Relaxed crystal structures

InAlN2 (Pmc21), relaxed in r2SCAN:
{"group": "Pmc2_1", "cell": {"a": 3.294, "b": 5.771, "c": 5.372}, "sites": [["In", "2a", 0, 0.176, 0], ["Al", "2b", 0.5, 0.3394, 0.4984], ["N", "2a", 0, 0.1893, 0.5937], ["N", "2b", 0.5, 0.3659, 0.1484]]}
